Relaxed surfaces of NdCuSi (P63/mmc)

Miller indices refer to the conventional cell with roughly a = 4.2 Å, c = 7.8 Å. A slab's termination, or an adsorbate's site, needn't be the most stable one. Unless it was free, the lattice is the bulk crystal's, which may come from another functional.

A (10-12) slab (6 Cu, 6 Nd and 6 Si atoms), relaxed in RPBE:
18
Lattice="4.2259 0 0 0 10.9412 0 0 0 21.8671" pbc="T T F"
Cu 0 9.051 7.914
Si 2.113 3.776 7.958
Nd 0 5.914 8.13
Nd 2.113 0.581 8.438
Si 2.113 8.406 8.607
Cu 0 2.872 8.676
Cu 2.113 6.702 10.331
Si 0 1.22 10.529
Nd 2.113 3.596 10.934
Nd 0 9.067 10.934
Si 0 5.973 11.338
Cu 2.113 0.49 11.536
Cu 0 4.32 13.191
Si 2.113 9.728 13.26
Nd 2.113 6.612 13.43
Nd 0 1.279 13.737
Si 2.113 3.417 13.909
Cu 0 9.084 13.954

A (10-12) slab with H added as an adsorbate (12 Cu, 1 H, 12 Nd and 12 Si atoms), relaxed in RPBE with the first 20 atoms held:
37
Lattice="8.4517 0 0 0 10.9412 0 0 0 21.8671" pbc="T T F"
Si 2.113 3.776 6.708
Si 6.339 3.776 6.708
Cu 0 9.051 6.664
Cu 4.226 9.051 6.664
Nd 0 5.914 6.88
Nd 4.226 5.914 6.88
Nd 2.113 0.581 7.188
Nd 6.339 0.581 7.188
Cu 0 2.872 7.426
Cu 4.226 2.872 7.426
Si 2.113 8.406 7.357
Si 6.339 8.406 7.357
Cu 2.113 6.702 9.081
Cu 6.339 6.702 9.081
Si 0 1.22 9.279
Si 4.226 1.22 9.279
Nd 2.113 3.596 9.684
Nd 6.339 3.596 9.684
Nd 0 9.067 9.684
Nd 4.226 9.067 9.684
Si 0 5.961 10.075
Si 4.226 5.974 10.116
Cu 2.117 0.5 10.29
Cu 6.335 0.5 10.29
Cu 0 4.255 11.915
Cu 4.226 4.309 11.946
Si 2.073 9.729 11.998
Si 6.379 9.729 11.998
Nd 2.027 6.604 12.239
Nd 6.425 6.604 12.239
Nd 0 1.179 12.486
Nd 4.226 1.242 12.489
Si 2.113 3.373 12.646
Si 6.339 3.373 12.646
Cu 4.226 9.086 12.665
Cu 0 8.9 12.818
H 0 7.357 13.43

A (10-12) slab with H added as an adsorbate (12 Cu, 1 H, 12 Nd and 12 Si atoms), relaxed in RPBE with the first 20 atoms held:
37
Lattice="8.4517 0 0 0 10.9412 0 0 0 21.8671" pbc="T T F"
Si 2.113 3.776 6.708
Si 6.339 3.776 6.708
Cu 0 9.051 6.664
Cu 4.226 9.051 6.664
Nd 0 5.914 6.88
Nd 4.226 5.914 6.88
Nd 2.113 0.581 7.188
Nd 6.339 0.581 7.188
Cu 0 2.872 7.426
Cu 4.226 2.872 7.426
Si 2.113 8.406 7.357
Si 6.339 8.406 7.357
Cu 2.113 6.702 9.081
Cu 6.339 6.702 9.081
Si 0 1.22 9.279
Si 4.226 1.22 9.279
Nd 2.113 3.596 9.684
Nd 6.339 3.596 9.684
Nd 0 9.067 9.684
Nd 4.226 9.067 9.684
Si 0.009 5.977 10.107
Si 4.217 5.977 10.107
Cu 2.113 0.484 10.267
Cu 6.339 0.483 10.263
Cu 4.244 4.344 11.967
Cu 8.434 4.344 11.967
Si 2.113 9.794 12.042
Si 6.339 9.77 12.026
Nd 6.339 6.64 12.185
Nd 2.113 6.703 12.179
Nd 4.24 1.283 12.453
Nd 8.438 1.283 12.453
Si 2.113 3.573 12.643
Si 6.339 3.422 12.679
Cu -0.001 9.104 12.703
Cu 4.226 9.104 12.703
H 2.113 2.366 13.681

A (10-12) slab with CH3 added as an adsorbate (1 C, 12 Cu, 3 H, 12 Nd and 12 Si atoms), relaxed in RPBE with the first 20 atoms held:
40
Lattice="8.4517 0 0 0 10.9412 0 0 0 21.8671" pbc="T T F"
Si 2.113 3.776 6.708
Si 6.339 3.776 6.708
Cu 0 9.051 6.664
Cu 4.226 9.051 6.664
Nd 0 5.914 6.88
Nd 4.226 5.914 6.88
Nd 2.113 0.581 7.188
Nd 6.339 0.581 7.188
Cu 0 2.872 7.426
Cu 4.226 2.872 7.426
Si 2.113 8.406 7.357
Si 6.339 8.406 7.357
Cu 2.113 6.702 9.081
Cu 6.339 6.702 9.081
Si 0 1.22 9.279
Si 4.226 1.22 9.279
Nd 2.113 3.596 9.684
Nd 6.339 3.596 9.684
Nd 0 9.067 9.684
Nd 4.226 9.067 9.684
Si 0 5.968 10.084
Si 4.226 5.977 10.125
Cu 2.12 0.501 10.286
Cu 6.332 0.501 10.286
Cu 0 4.229 11.896
Cu 4.226 4.309 11.95
Si 2.061 9.727 11.989
Si 6.39 9.728 11.989
Nd 2.034 6.615 12.245
Nd 6.418 6.615 12.245
Nd 0 1.166 12.476
Nd 4.226 1.233 12.482
Si 2.117 3.359 12.64
Si 6.335 3.359 12.64
Cu 4.226 9.071 12.646
Cu 0 8.844 12.854
H 0.008 6.099 14.026
C 8.448 7.206 14.194
H 7.573 7.377 14.849
H 0.859 7.394 14.861

A (10-12) slab with CH3 added as an adsorbate (1 C, 12 Cu, 3 H, 12 Nd and 12 Si atoms), relaxed in RPBE with the first 20 atoms held:
40
Lattice="8.4517 0 0 0 10.9412 0 0 0 21.8671" pbc="T T F"
Si 2.113 3.776 6.708
Si 6.339 3.776 6.708
Cu 0 9.051 6.664
Cu 4.226 9.051 6.664
Nd 0 5.914 6.88
Nd 4.226 5.914 6.88
Nd 2.113 0.581 7.188
Nd 6.339 0.581 7.188
Cu 0 2.872 7.426
Cu 4.226 2.872 7.426
Si 2.113 8.406 7.357
Si 6.339 8.406 7.357
Cu 2.113 6.702 9.081
Cu 6.339 6.702 9.081
Si 0 1.22 9.279
Si 4.226 1.22 9.279
Nd 2.113 3.596 9.684
Nd 6.339 3.596 9.684
Nd 0 9.067 9.684
Nd 4.226 9.067 9.684
Si 0 5.979 10.089
Si 4.226 5.979 10.089
Cu 6.339 0.455 10.227
Cu 2.113 0.483 10.267
Cu 4.236 4.359 11.952
Cu 8.441 4.358 11.954
Si 2.113 9.805 12.048
Si 6.339 9.773 12.024
Nd 2.113 6.704 12.145
Nd 6.339 6.634 12.185
Nd 4.282 1.279 12.412
Nd 8.397 1.28 12.412
Si 2.113 3.542 12.681
Si 6.338 3.461 12.696
Cu 0.001 9.101 12.696
Cu 4.225 9.101 12.695
C 2.12 2.701 14.484
H 1.279 2.017 14.727
H 3.044 2.15 14.756
H 2.049 3.514 15.222
